Relaxed structures from a DFT study of these cases:
- a 2-atom Ni cluster on bare NiAl(110)
- a single Ni adatom on bare NiAl(110)
- a 3-atom Ni cluster on bare NiAl(110)
- a 4-atom Ni cluster on bare NiAl(110)
- a 5-atom Ni cluster on bare NiAl(110)
- a 6-atom Ni cluster on bare NiAl(110)

They can include metastable forms and reference structures, such as a clean host or a free molecule. Learned potentials proposed many of the starting structures, and made any amorphous part.

A slab (Al32Ni37, net moment 4.4 μB), relaxed in r2SCAN+rVV10 with the first 32 atoms held:
69
Lattice="11.4299 0 0 -5.7149 8.0822 0 0 0 24.6" pbc="T T F"
Al 1.429 0 2
Al 4.286 0 2
Al 7.144 0 2
Al 10.001 0 2
Ni 0 2.021 2
Ni 2.858 2.021 2
Ni 5.715 2.021 2
Ni 8.572 2.021 2
Al -1.429 4.041 2
Al 1.429 4.041 2
Al 4.286 4.041 2
Al 7.144 4.041 2
Ni -2.858 6.062 2
Ni 0 6.062 2
Ni 2.858 6.062 2
Ni 5.715 6.062 2
Ni 0 0 4.021
Ni 2.858 0 4.021
Ni 5.715 0 4.021
Ni 8.572 0 4.021
Al -1.429 2.021 4.021
Al 1.429 2.021 4.021
Al 4.286 2.021 4.021
Al 7.144 2.021 4.021
Ni -2.858 4.041 4.021
Ni 0 4.041 4.021
Ni 2.858 4.041 4.021
Ni 5.715 4.041 4.021
Al -4.286 6.062 4.021
Al -1.429 6.062 4.021
Al 1.429 6.062 4.021
Al 4.286 6.062 4.021
Ni 0.039 2.021 5.978
Ni 2.82 2.021 5.978
Ni 5.681 2.021 6.009
Ni 8.606 2.022 6.012
Al -1.401 4.052 6.031
Al 1.429 4.073 6.013
Al 4.259 4.053 6.031
Al -4.286 8.051 6.013
Al -1.456 8.072 6.031
Al 4.313 8.073 6.032
Al 7.144 0.015 6.083
Al 7.143 4.028 6.083
Ni -2.87 6.024 6.052
Ni 5.727 6.025 6.052
Ni 0.013 6.1 6.051
Ni 2.845 6.101 6.052
Ni 0.078 4.1 7.941
Ni 2.781 4.1 7.941
Ni -5.637 8.025 7.941
Ni -2.934 8.025 7.941
Ni 5.572 0.041 8.018
Ni 8.714 0.045 8.02
Al -1.247 2.021 8.032
Al 4.11 2.021 8.03
Al 7.138 2.023 7.982
Ni -2.713 3.999 8.019
Ni 5.569 4.003 8.019
Al 1.43 2.021 8.127
Al -1.429 6.061 8.142
Al 4.286 6.064 8.143
Al 7.144 5.955 8.221
Al 1.429 6.17 8.221
Ni 7.137 0.291 9.847
Ni 5.608 2.028 9.791
Ni 8.669 2.026 9.784
Ni 7.138 3.764 9.844
Ni 7.157 2.031 11.48

A slab (Al32Ni37, net moment 1.8 μB), relaxed in RPBE with the first 32 atoms held:
69
Lattice="11.4299 0 0 -5.7149 8.0822 0 0 0 24.6" pbc="T T F"
Al 1.429 0 2
Al 4.286 0 2
Al 7.144 0 2
Al 10.001 0 2
Ni 0 2.021 2
Ni 2.858 2.021 2
Ni 5.715 2.021 2
Ni 8.572 2.021 2
Al -1.429 4.041 2
Al 1.429 4.041 2
Al 4.286 4.041 2
Al 7.144 4.041 2
Ni -2.858 6.062 2
Ni 0 6.062 2
Ni 2.858 6.062 2
Ni 5.715 6.062 2
Ni 0 0 4.021
Ni 2.858 0 4.021
Ni 5.715 0 4.021
Ni 8.572 0 4.021
Al -1.429 2.021 4.021
Al 1.429 2.021 4.021
Al 4.286 2.021 4.021
Al 7.144 2.021 4.021
Ni -2.858 4.041 4.021
Ni 0 4.041 4.021
Ni 2.858 4.041 4.021
Ni 5.715 4.041 4.021
Al -4.286 6.062 4.021
Al -1.429 6.062 4.021
Al 1.429 6.062 4.021
Al 4.286 6.062 4.021
Al 1.414 0.004 6.106
Ni -0.02 2.026 6.086
Ni 2.827 2.034 6.104
Ni 5.749 2.003 6.093
Ni 8.585 2.022 6.074
Al 4.331 4.032 6.103
Al 7.155 4.046 6.122
Al -1.438 4.061 6.095
Al 1.38 4.057 6.074
Ni 2.868 6.035 6.123
Ni -2.852 6.088 6.121
Ni -0.016 6.09 6.138
Ni 5.718 6.053 6.103
Al 1.457 8.067 6.102
Al 4.285 8.067 6.088
Al 4.281 0.009 6.171
Ni 2.814 4.048 7.966
Al 4.267 1.998 8.127
Ni -2.816 4.083 8.088
Ni -0.075 4.087 8.116
Ni 2.923 8.041 8.087
Ni 5.655 8.059 8.08
Ni 2.671 0.021 8.192
Ni 5.909 0.029 8.164
Ni 5.822 4.017 8.198
Al -1.434 2.026 8.289
Al 1.302 2.042 8.301
Al 7.274 2.032 8.291
Al -1.432 6.122 8.341
Al 7.127 6.055 8.3
Al 1.44 6.046 8.365
Al 4.308 6.015 8.359
Ni -1.387 8.013 9.933
Ni 5.589 2.039 9.992
Ni 1.569 3.905 9.984
Ni 4.096 3.968 9.972
Ni 2.918 1.856 10.056

A slab (Al32Ni37, net moment 3.2 μB), relaxed in RPBE with the first 32 atoms held:
69
Lattice="11.4299 0 0 -5.7149 8.0822 0 0 0 24.6" pbc="T T F"
Al 1.429 0 2
Al 4.286 0 2
Al 7.144 0 2
Al 10.001 0 2
Ni 0 2.021 2
Ni 2.858 2.021 2
Ni 5.715 2.021 2
Ni 8.572 2.021 2
Al -1.429 4.041 2
Al 1.429 4.041 2
Al 4.286 4.041 2
Al 7.144 4.041 2
Ni -2.858 6.062 2
Ni 0 6.062 2
Ni 2.858 6.062 2
Ni 5.715 6.062 2
Ni 0 0 4.021
Ni 2.858 0 4.021
Ni 5.715 0 4.021
Ni 8.572 0 4.021
Al -1.429 2.021 4.021
Al 1.429 2.021 4.021
Al 4.286 2.021 4.021
Al 7.144 2.021 4.021
Ni -2.858 4.041 4.021
Ni 0 4.041 4.021
Ni 2.858 4.041 4.021
Ni 5.715 4.041 4.021
Al -4.286 6.062 4.021
Al -1.429 6.062 4.021
Al 1.429 6.062 4.021
Al 4.286 6.062 4.021
Ni 0.029 2.021 6.042
Ni 2.828 2.021 6.042
Ni 5.696 2.021 6.081
Ni 8.592 2.021 6.082
Al -1.405 4.051 6.107
Al 1.429 4.069 6.088
Al 4.263 4.051 6.107
Ni -2.873 6.027 6.125
Ni 5.73 6.027 6.124
Ni 0.015 6.096 6.125
Ni 2.843 6.097 6.125
Al -4.286 8.055 6.088
Al -1.452 8.073 6.107
Al 4.31 8.073 6.107
Al 7.144 0.013 6.167
Al 7.144 4.028 6.167
Ni 0.082 4.104 8.086
Ni 2.776 4.104 8.086
Ni -5.633 8.02 8.086
Ni -2.939 8.02 8.086
Ni 5.564 0.036 8.166
Ni 8.724 0.036 8.166
Al -1.251 2.021 8.177
Al 4.109 2.021 8.176
Al 7.143 2.021 8.16
Ni -2.706 4.005 8.166
Ni 5.563 4.005 8.167
Al 1.429 2.021 8.273
Al -1.429 6.062 8.29
Al 4.286 6.062 8.29
Al 7.144 5.946 8.416
Al 1.429 6.177 8.416
Ni 5.613 2.02 9.971
Ni 8.673 2.021 9.97
Ni 7.144 0.2 10.058
Ni 7.143 3.841 10.057
Ni 7.144 2.021 11.732

A slab (Al32Ni38, net moment 3.8 μB), relaxed in r2SCAN+rVV10 with the first 32 atoms held:
70
Lattice="11.4299 0 0 -5.7149 8.0822 0 0 0 24.6" pbc="T T F"
Al 1.429 0 2
Al 4.286 0 2
Al 7.144 0 2
Al 10.001 0 2
Ni 0 2.021 2
Ni 2.858 2.021 2
Ni 5.715 2.021 2
Ni 8.572 2.021 2
Al -1.429 4.041 2
Al 1.429 4.041 2
Al 4.286 4.041 2
Al 7.144 4.041 2
Ni -2.858 6.062 2
Ni 0 6.062 2
Ni 2.858 6.062 2
Ni 5.715 6.062 2
Ni 0 0 4.021
Ni 2.858 0 4.021
Ni 5.715 0 4.021
Ni 8.572 0 4.021
Al -1.429 2.021 4.021
Al 1.429 2.021 4.021
Al 4.286 2.021 4.021
Al 7.144 2.021 4.021
Ni -2.858 4.041 4.021
Ni 0 4.041 4.021
Ni 2.858 4.041 4.021
Ni 5.715 4.041 4.021
Al -4.286 6.062 4.021
Al -1.429 6.062 4.021
Al 1.429 6.062 4.021
Al 4.286 6.062 4.021
Al 4.268 0.013 6.024
Ni 0.011 2.019 6.028
Ni 2.824 2.03 6.027
Ni 5.672 2.032 6.014
Ni 8.634 2.007 6.011
Al 7.194 4.035 6.013
Al -1.41 4.05 6.048
Al 1.416 4.064 6.027
Al 4.232 4.053 6.02
Ni 5.724 6.026 6.036
Ni -2.841 6.061 6.027
Al -4.3 8.071 6.036
Al 4.323 8.067 6.035
Al 7.136 0.011 6.08
Ni 0.006 6.093 6.057
Ni 2.825 6.091 6.059
Ni 5.713 3.988 7.829
Ni 2.829 0.013 7.94
Al 7.162 2.004 7.916
Ni 5.527 0.067 8.036
Ni 8.726 0.055 7.995
Ni -2.764 4.041 8.047
Ni 0.035 4.094 7.961
Ni 2.757 4.084 8
Ni -5.669 8.064 8.023
Al -4.221 6.052 8.091
Al 4.236 6.055 8.098
Al -1.331 2.043 8.175
Al 1.407 2.031 8.15
Al 4.15 2.074 8.168
Al -1.428 6.076 8.155
Al 1.414 6.161 8.225
Ni 7.154 0.227 9.709
Ni 5.847 2.197 9.783
Ni 8.356 2.284 9.828
Ni 4.522 4.237 9.802
Ni 6.978 4.278 9.824
Ni 5.722 6.305 9.865

A slab (Al32Ni38, net moment 3.8 μB), relaxed in r2SCAN+rVV10 with the first 32 atoms held:
70
Lattice="11.4299 0 0 -5.7149 8.0822 0 0 0 24.6" pbc="T T F"
Al 1.429 0 2
Al 4.286 0 2
Al 7.144 0 2
Al 10.001 0 2
Ni 0 2.021 2
Ni 2.858 2.021 2
Ni 5.715 2.021 2
Ni 8.572 2.021 2
Al -1.429 4.041 2
Al 1.429 4.041 2
Al 4.286 4.041 2
Al 7.144 4.041 2
Ni -2.858 6.062 2
Ni 0 6.062 2
Ni 2.858 6.062 2
Ni 5.715 6.062 2
Ni 0 0 4.021
Ni 2.858 0 4.021
Ni 5.715 0 4.021
Ni 8.572 0 4.021
Al -1.429 2.021 4.021
Al 1.429 2.021 4.021
Al 4.286 2.021 4.021
Al 7.144 2.021 4.021
Ni -2.858 4.041 4.021
Ni 0 4.041 4.021
Ni 2.858 4.041 4.021
Ni 5.715 4.041 4.021
Al -4.286 6.062 4.021
Al -1.429 6.062 4.021
Al 1.429 6.062 4.021
Al 4.286 6.062 4.021
Al 4.281 0.003 6.048
Al 7.093 0.003 6.021
Ni 0.016 2.022 6.036
Ni 2.843 2.018 6.036
Ni 5.67 2.048 6.023
Ni 8.615 1.995 6.023
Al -1.422 4.038 6.047
Al 7.194 4.04 6.023
Al 1.43 4.056 6.035
Al 4.229 4.06 6
Ni -2.848 6.055 6.047
Ni -0.008 6.067 6.046
Al -4.286 8.066 6.034
Al 4.342 8.064 6.003
Ni 5.724 6.042 6.063
Ni 2.848 6.083 6.065
Ni 5.673 4.068 7.804
Ni 2.89 8.066 7.807
Ni 0.03 4.057 7.95
Al 7.139 2.024 7.955
Ni 2.817 4.069 8.003
Ni -5.668 8.053 8.003
Ni -2.886 8.063 7.95
Ni 5.632 0.003 8.064
Ni -2.768 4.034 8.063
Al -1.351 2.024 8.161
Al 1.431 2.02 8.152
Al 4.213 2.012 8.16
Al -4.273 6.041 8.203
Al -1.428 6.061 8.16
Al 1.416 6.076 8.2
Al 4.285 6.064 8.27
Ni 7.363 0.009 9.781
Ni 9.769 0.171 9.793
Ni 4.527 3.847 9.796
Ni 6.927 4.004 9.77
Ni 5.881 1.843 9.864
Ni 8.408 2.168 9.857

A slab (Al32Ni38, net moment 4.5 μB), relaxed in r2SCAN+rVV10 with the first 32 atoms held:
70
Lattice="11.4299 0 0 -5.7149 8.0822 0 0 0 24.6" pbc="T T F"
Al 1.429 0 2
Al 4.286 0 2
Al 7.144 0 2
Al 10.001 0 2
Ni 0 2.021 2
Ni 2.858 2.021 2
Ni 5.715 2.021 2
Ni 8.572 2.021 2
Al -1.429 4.041 2
Al 1.429 4.041 2
Al 4.286 4.041 2
Al 7.144 4.041 2
Ni -2.858 6.062 2
Ni 0 6.062 2
Ni 2.858 6.062 2
Ni 5.715 6.062 2
Ni 0 0 4.021
Ni 2.858 0 4.021
Ni 5.715 0 4.021
Ni 8.572 0 4.021
Al -1.429 2.021 4.021
Al 1.429 2.021 4.021
Al 4.286 2.021 4.021
Al 7.144 2.021 4.021
Ni -2.858 4.041 4.021
Ni 0 4.041 4.021
Ni 2.858 4.041 4.021
Ni 5.715 4.041 4.021
Al -4.286 6.062 4.021
Al -1.429 6.062 4.021
Al 1.429 6.062 4.021
Al 4.286 6.062 4.021
Ni 0.03 2.02 6.019
Ni 2.806 2.02 5.975
Ni 5.709 2.021 6.026
Al -1.404 4.039 6.048
Al 1.441 4.068 6.039
Al 4.239 4.059 5.977
Ni 5.724 6.044 6.043
Ni 0.008 6.079 6.042
Al -4.275 8.055 6.038
Al -1.474 8.066 5.981
Al 4.312 8.081 6.045
Al 7.169 0.007 6.067
Ni 8.595 2.018 6.059
Al 7.17 4.031 6.067
Ni -2.859 6.03 6.055
Ni 2.856 6.093 6.059
Al 4.178 2.026 7.926
Ni 5.576 4.117 7.869
Ni -0.145 8.005 7.887
Ni 8.71 0.056 8.044
Ni 0.076 4.066 7.957
Ni 2.853 4.085 7.998
Ni -2.856 8.031 8
Ni -5.633 8.055 7.953
Al -1.28 2.018 8.133
Al 6.991 2.009 8.081
Ni -2.725 3.98 8.056
Al 1.471 2.018 8.163
Al -1.432 6.015 8.187
Al 7.164 5.999 8.208
Al 1.457 6.121 8.204
Al 4.282 6.103 8.186
Ni 7.017 0.156 9.725
Ni 6.988 3.838 9.709
Ni 8.468 2.005 9.815
Ni 4.685 0.839 9.859
Ni 4.66 3.237 9.87
Ni 6.369 2.019 10.98

A slab (Al32Ni38, net moment 4.8 μB), relaxed in r2SCAN+rVV10 with the first 32 atoms held:
70
Lattice="11.4299 0 0 -5.7149 8.0822 0 0 0 24.6" pbc="T T F"
Al 1.429 0 2
Al 4.286 0 2
Al 7.144 0 2
Al 10.001 0 2
Ni 0 2.021 2
Ni 2.858 2.021 2
Ni 5.715 2.021 2
Ni 8.572 2.021 2
Al -1.429 4.041 2
Al 1.429 4.041 2
Al 4.286 4.041 2
Al 7.144 4.041 2
Ni -2.858 6.062 2
Ni 0 6.062 2
Ni 2.858 6.062 2
Ni 5.715 6.062 2
Ni 0 0 4.021
Ni 2.858 0 4.021
Ni 5.715 0 4.021
Ni 8.572 0 4.021
Al -1.429 2.021 4.021
Al 1.429 2.021 4.021
Al 4.286 2.021 4.021
Al 7.144 2.021 4.021
Ni -2.858 4.041 4.021
Ni 0 4.041 4.021
Ni 2.858 4.041 4.021
Ni 5.715 4.041 4.021
Al -4.286 6.062 4.021
Al -1.429 6.062 4.021
Al 1.429 6.062 4.021
Al 4.286 6.062 4.021
Ni 0.026 2.003 6.024
Ni 2.887 2.023 5.995
Ni 5.681 2.024 5.999
Ni 8.545 2.031 6.017
Al -1.393 4.027 6.037
Al 4.284 4.071 6.022
Al 7.101 4.059 6.01
Ni -2.845 6.036 6.044
Ni -0.003 6.04 6.039
Al -4.255 8.07 6.024
Al -1.426 8.06 6.019
Al 1.407 8.078 6.026
Al 9.998 0.004 6.085
Al 1.438 4.043 6.059
Ni 2.859 6.093 6.065
Ni 5.702 6.095 6.068
Ni 8.542 4.081 7.866
Ni -2.781 8.035 7.946
Ni -0.059 8.034 7.947
Ni 0.166 0.041 8.004
Al 7.007 2.035 8.027
Al 9.95 1.972 8.009
Ni 2.924 4.087 7.951
Ni 5.642 4.099 7.995
Ni 2.7 8.064 8.024
Al 1.59 2.028 8.068
Al 4.294 2.021 8.142
Ni 0.055 3.977 8.069
Al -1.415 5.986 8.224
Al 1.403 6.025 8.156
Al -4.284 6.064 8.175
Al 4.3 6.153 8.232
Ni 10.065 0.131 9.839
Ni 8.392 1.706 9.836
Ni 0.027 1.984 9.788
Ni 7.244 3.786 9.798
Ni -1.69 3.605 9.854
Ni 9.949 1.854 11.503

A slab (Al32Ni38, net moment 4.6 μB), relaxed in r2SCAN+rVV10 with the first 32 atoms held:
70
Lattice="11.4299 0 0 -5.7149 8.0822 0 0 0 24.6" pbc="T T F"
Al 1.429 0 2
Al 4.286 0 2
Al 7.144 0 2
Al 10.001 0 2
Ni 0 2.021 2
Ni 2.858 2.021 2
Ni 5.715 2.021 2
Ni 8.572 2.021 2
Al -1.429 4.041 2
Al 1.429 4.041 2
Al 4.286 4.041 2
Al 7.144 4.041 2
Ni -2.858 6.062 2
Ni 0 6.062 2
Ni 2.858 6.062 2
Ni 5.715 6.062 2
Ni 0 0 4.021
Ni 2.858 0 4.021
Ni 5.715 0 4.021
Ni 8.572 0 4.021
Al -1.429 2.021 4.021
Al 1.429 2.021 4.021
Al 4.286 2.021 4.021
Al 7.144 2.021 4.021
Ni -2.858 4.041 4.021
Ni 0 4.041 4.021
Ni 2.858 4.041 4.021
Ni 5.715 4.041 4.021
Al -4.286 6.062 4.021
Al -1.429 6.062 4.021
Al 1.429 6.062 4.021
Al 4.286 6.062 4.021
Al 7.092 0.004 6.02
Ni 0.017 2.026 6.031
Ni 2.842 2.015 6.031
Ni 8.619 1.991 6.018
Ni 5.667 2.052 6.018
Al -1.423 4.039 6.049
Al 7.195 4.039 6.021
Al 1.432 4.056 6.038
Al 4.227 4.058 6.004
Ni -2.85 6.054 6.045
Ni -0.006 6.069 6.044
Al -4.288 8.068 6.037
Al 4.345 8.067 6.006
Al 4.282 0.001 6.05
Ni 5.722 6.04 6.056
Ni 2.85 6.086 6.057
Ni 5.676 4.07 7.81
Ni 2.889 8.063 7.811
Al 7.139 2.024 7.947
Ni 0.033 4.06 7.945
Ni -2.89 8.06 7.946
Ni 2.831 4.068 8.004
Ni -5.682 8.054 8.003
Ni -2.787 4.041 8.062
Ni -0.067 8.078 8.062
Al -1.352 2.041 8.153
Al 1.431 2.021 8.153
Al 4.213 1.996 8.153
Al -4.272 6.051 8.189
Al -1.428 6.06 8.155
Al 1.416 6.068 8.187
Al 4.285 6.065 8.245
Ni 9.763 0.232 9.809
Ni 4.533 3.789 9.812
Ni 6.89 4.02 9.797
Ni 1.687 8.079 9.804
Ni 5.893 1.802 9.856
Ni 8.396 2.214 9.85

A slab (Al32Ni38, net moment 4.6 μB), relaxed in r2SCAN+rVV10 with the first 32 atoms held:
70
Lattice="11.4299 0 0 -5.7149 8.0822 0 0 0 24.6" pbc="T T F"
Al 1.429 0 2
Al 4.286 0 2
Al 7.144 0 2
Al 10.001 0 2
Ni 0 2.021 2
Ni 2.858 2.021 2
Ni 5.715 2.021 2
Ni 8.572 2.021 2
Al -1.429 4.041 2
Al 1.429 4.041 2
Al 4.286 4.041 2
Al 7.144 4.041 2
Ni -2.858 6.062 2
Ni 0 6.062 2
Ni 2.858 6.062 2
Ni 5.715 6.062 2
Ni 0 0 4.021
Ni 2.858 0 4.021
Ni 5.715 0 4.021
Ni 8.572 0 4.021
Al -1.429 2.021 4.021
Al 1.429 2.021 4.021
Al 4.286 2.021 4.021
Al 7.144 2.021 4.021
Ni -2.858 4.041 4.021
Ni 0 4.041 4.021
Ni 2.858 4.041 4.021
Ni 5.715 4.041 4.021
Al -4.286 6.062 4.021
Al -1.429 6.062 4.021
Al 1.429 6.062 4.021
Al 4.286 6.062 4.021
Al 4.268 0.013 6.022
Ni 0.015 2.017 6.026
Ni 2.823 2.032 6.027
Ni 5.668 2.033 6.011
Ni 8.637 2.007 6.009
Al 7.196 4.033 6.017
Al -1.406 4.05 6.048
Al 1.415 4.064 6.03
Al 4.229 4.054 6.02
Ni 5.723 6.023 6.033
Ni -2.839 6.058 6.025
Al -4.297 8.069 6.033
Al 4.324 8.068 6.037
Al 7.134 0.014 6.078
Ni 0.008 6.094 6.056
Ni 2.824 6.093 6.053
Ni 5.703 3.987 7.834
Ni 2.828 0.012 7.933
Al 7.158 2.008 7.914
Ni 5.535 0.066 8.028
Ni 8.716 0.057 7.993
Ni -2.762 4.032 8.048
Ni 0.037 4.092 7.96
Ni 2.771 4.088 7.998
Ni -5.664 8.057 8.02
Al -4.216 6.052 8.084
Al 4.238 6.065 8.091
Al -1.324 2.041 8.168
Al 1.411 2.034 8.151
Al 4.148 2.064 8.164
Al -1.427 6.076 8.152
Al 1.41 6.155 8.217
Ni 7.142 0.245 9.723
Ni 5.841 2.221 9.784
Ni 8.361 2.28 9.833
Ni 4.523 4.264 9.817
Ni 6.987 4.289 9.828
Ni 5.728 6.319 9.871

A slab (Al32Ni38, net moment 4.9 μB), relaxed in r2SCAN+rVV10 with the first 32 atoms held:
70
Lattice="11.4299 0 0 -5.7149 8.0822 0 0 0 24.6" pbc="T T F"
Al 1.429 0 2
Al 4.286 0 2
Al 7.144 0 2
Al 10.001 0 2
Ni 0 2.021 2
Ni 2.858 2.021 2
Ni 5.715 2.021 2
Ni 8.572 2.021 2
Al -1.429 4.041 2
Al 1.429 4.041 2
Al 4.286 4.041 2
Al 7.144 4.041 2
Ni -2.858 6.062 2
Ni 0 6.062 2
Ni 2.858 6.062 2
Ni 5.715 6.062 2
Ni 0 0 4.021
Ni 2.858 0 4.021
Ni 5.715 0 4.021
Ni 8.572 0 4.021
Al -1.429 2.021 4.021
Al 1.429 2.021 4.021
Al 4.286 2.021 4.021
Al 7.144 2.021 4.021
Ni -2.858 4.041 4.021
Ni 0 4.041 4.021
Ni 2.858 4.041 4.021
Ni 5.715 4.041 4.021
Al -4.286 6.062 4.021
Al -1.429 6.062 4.021
Al 1.429 6.062 4.021
Al 4.286 6.062 4.021
Al 10.029 0.001 6.043
Ni 0.034 2.019 6.016
Ni 2.808 2.021 5.973
Ni 5.702 2.021 6.023
Al -1.405 4.037 6.047
Al 1.441 4.068 6.042
Al 4.239 4.06 5.982
Ni 5.726 6.045 6.036
Ni 0.007 6.08 6.043
Al -4.272 8.054 6.035
Al -1.473 8.064 5.98
Al 7.162 0.008 6.071
Ni 8.596 2.016 6.051
Al 7.17 4.029 6.064
Ni -2.859 6.029 6.053
Ni 2.854 6.094 6.054
Al 4.176 2.028 7.93
Ni 5.581 4.122 7.873
Ni -0.162 8.004 7.904
Ni -5.629 8.052 7.949
Ni 8.712 0.054 8.04
Ni -2.734 3.969 8.049
Ni 0.077 4.062 7.955
Ni 2.856 4.088 8.001
Ni -2.853 8.032 7.989
Al -1.279 2.015 8.125
Al 6.999 2.007 8.067
Al 1.472 2.016 8.16
Al -1.438 6.003 8.179
Al 7.171 6 8.198
Al 1.449 6.119 8.198
Al 4.286 6.105 8.173
Ni 7.01 0.159 9.72
Ni 6.988 3.826 9.725
Ni 8.471 1.998 9.825
Ni 4.672 0.842 9.88
Ni 4.678 3.231 9.881
Ni 6.372 2.01 11.014

A slab (Al32Ni38, net moment 2.4 μB), relaxed in RPBE with the first 32 atoms held:
70
Lattice="11.4299 0 0 -5.7149 8.0822 0 0 0 24.6" pbc="T T F"
Al 1.429 0 2
Al 4.286 0 2
Al 7.144 0 2
Al 10.001 0 2
Ni 0 2.021 2
Ni 2.858 2.021 2
Ni 5.715 2.021 2
Ni 8.572 2.021 2
Al -1.429 4.041 2
Al 1.429 4.041 2
Al 4.286 4.041 2
Al 7.144 4.041 2
Ni -2.858 6.062 2
Ni 0 6.062 2
Ni 2.858 6.062 2
Ni 5.715 6.062 2
Ni 0 0 4.021
Ni 2.858 0 4.021
Ni 5.715 0 4.021
Ni 8.572 0 4.021
Al -1.429 2.021 4.021
Al 1.429 2.021 4.021
Al 4.286 2.021 4.021
Al 7.144 2.021 4.021
Ni -2.858 4.041 4.021
Ni 0 4.041 4.021
Ni 2.858 4.041 4.021
Ni 5.715 4.041 4.021
Al -4.286 6.062 4.021
Al -1.429 6.062 4.021
Al 1.429 6.062 4.021
Al 4.286 6.062 4.021
Al 4.282 0.004 6.12
Al 7.1 0.009 6.102
Ni 0.009 2.018 6.105
Ni 2.849 2.023 6.105
Ni 5.679 2.048 6.113
Ni 8.607 1.994 6.113
Al -1.424 4.037 6.119
Al 7.187 4.034 6.103
Al 1.423 4.055 6.097
Al 4.237 4.063 6.07
Ni 5.727 6.04 6.149
Ni -2.851 6.053 6.116
Ni -0.005 6.07 6.116
Al -4.28 8.068 6.097
Al 4.335 8.062 6.073
Ni 2.845 6.085 6.15
Ni 5.661 4.067 7.96
Ni 2.904 8.063 7.963
Al 7.14 2.024 8.143
Ni 0.031 4.057 8.082
Ni 2.798 4.081 8.116
Ni -5.65 8.041 8.117
Ni -2.888 8.064 8.083
Ni 5.618 0.008 8.199
Ni -2.756 4.03 8.199
Al -1.342 2.012 8.331
Al 1.43 2.02 8.294
Al 4.202 2.026 8.332
Al -1.428 6.061 8.302
Al -4.261 6.032 8.371
Al 1.405 6.087 8.369
Al 4.285 6.064 8.472
Ni 9.855 0.147 9.995
Ni 4.437 3.878 9.997
Ni 6.921 4.054 9.977
Ni 1.651 8.049 9.984
Ni 5.853 1.845 10.099
Ni 8.435 2.175 10.093

A slab (Al32Ni38, net moment 2.9 μB), relaxed in RPBE with the first 32 atoms held:
70
Lattice="11.4299 0 0 -5.7149 8.0822 0 0 0 24.6" pbc="T T F"
Al 1.429 0 2
Al 4.286 0 2
Al 7.144 0 2
Al 10.001 0 2
Ni 0 2.021 2
Ni 2.858 2.021 2
Ni 5.715 2.021 2
Ni 8.572 2.021 2
Al -1.429 4.041 2
Al 1.429 4.041 2
Al 4.286 4.041 2
Al 7.144 4.041 2
Ni -2.858 6.062 2
Ni 0 6.062 2
Ni 2.858 6.062 2
Ni 5.715 6.062 2
Ni 0 0 4.021
Ni 2.858 0 4.021
Ni 5.715 0 4.021
Ni 8.572 0 4.021
Al -1.429 2.021 4.021
Al 1.429 2.021 4.021
Al 4.286 2.021 4.021
Al 7.144 2.021 4.021
Ni -2.858 4.041 4.021
Ni 0 4.041 4.021
Ni 2.858 4.041 4.021
Ni 5.715 4.041 4.021
Al -4.286 6.062 4.021
Al -1.429 6.062 4.021
Al 1.429 6.062 4.021
Al 4.286 6.062 4.021
Ni 2.812 2.021 6.044
Al -1.474 8.07 6.049
Al 7.172 0.012 6.138
Ni 0.024 2.021 6.087
Ni 5.717 2.02 6.119
Ni 8.596 2.02 6.128
Al -1.406 4.043 6.123
Al 7.172 4.028 6.135
Al 1.436 4.068 6.112
Al 4.241 4.053 6.051
Ni -2.86 6.033 6.134
Ni 5.723 6.04 6.114
Ni 0.008 6.083 6.114
Ni 2.855 6.09 6.136
Al -4.279 8.055 6.113
Al 4.309 8.08 6.123
Ni 5.586 4.099 7.992
Ni -0.133 8.022 7.991
Al 4.182 2.021 8.086
Ni 0.079 4.078 8.096
Ni 2.837 4.095 8.142
Ni -5.636 8.045 8.097
Ni -2.879 8.028 8.142
Ni 8.71 0.046 8.195
Ni -2.725 3.994 8.192
Al -1.28 2.021 8.282
Al 1.468 2.02 8.315
Al 7.008 2.019 8.283
Al -1.429 6.033 8.353
Al 7.165 5.99 8.385
Al 1.45 6.134 8.385
Al 4.287 6.088 8.354
Ni 6.981 0.132 9.928
Ni 6.982 3.905 9.931
Ni 4.619 0.771 10.045
Ni 8.521 2.018 10.036
Ni 4.617 3.272 10.045
Ni 6.322 2.019 11.209
